Relaxed crystal structures

Pb(OH)2 (Fdd2), relaxed in r2SCAN:
{"group": "Fdd2", "cell": {"a": 9.221, "b": 12.081, "c": 4.705}, "sites": [["Pb", "8a", 0, 0, 0], ["O", "16b", 0.1808, 0.9494, 0.6995], ["H", "16b", 0.1947, 0.9865, 0.5183]]}

Pb(OH)2 (Pna21), relaxed in r2SCAN+rVV10:
{"group": "Pna2_1", "cell": {"a": 6.074, "b": 8.324, "c": 4.813}, "sites": [["Pb", "4a", 0.7597, 0.1123, 0], ["O", "4a", 0.9391, 0.303, 0.723], ["O", "4a", 0.8456, 0.9389, 0.6516], ["H", "4a", 1.0018, 0.2441, 0.5687], ["H", "4a", 0.7443, 0.9515, 0.4983]]}

Pb(OH)2 (Pna21), relaxed in r2SCAN+rVV10:
{"group": "Pna2_1", "cell": {"a": 5.053, "b": 11.595, "c": 4.501}, "sites": [["Pb", "4a", 1.0037, 0.1335, 0], ["O", "4a", 0.3648, 0.1635, 0.7122], ["O", "4a", 0.8195, 0.0466, 0.608], ["H", "4a", 0.296, 0.207, 0.5463], ["H", "4a", 0.6323, 0.0703, 0.614]]}
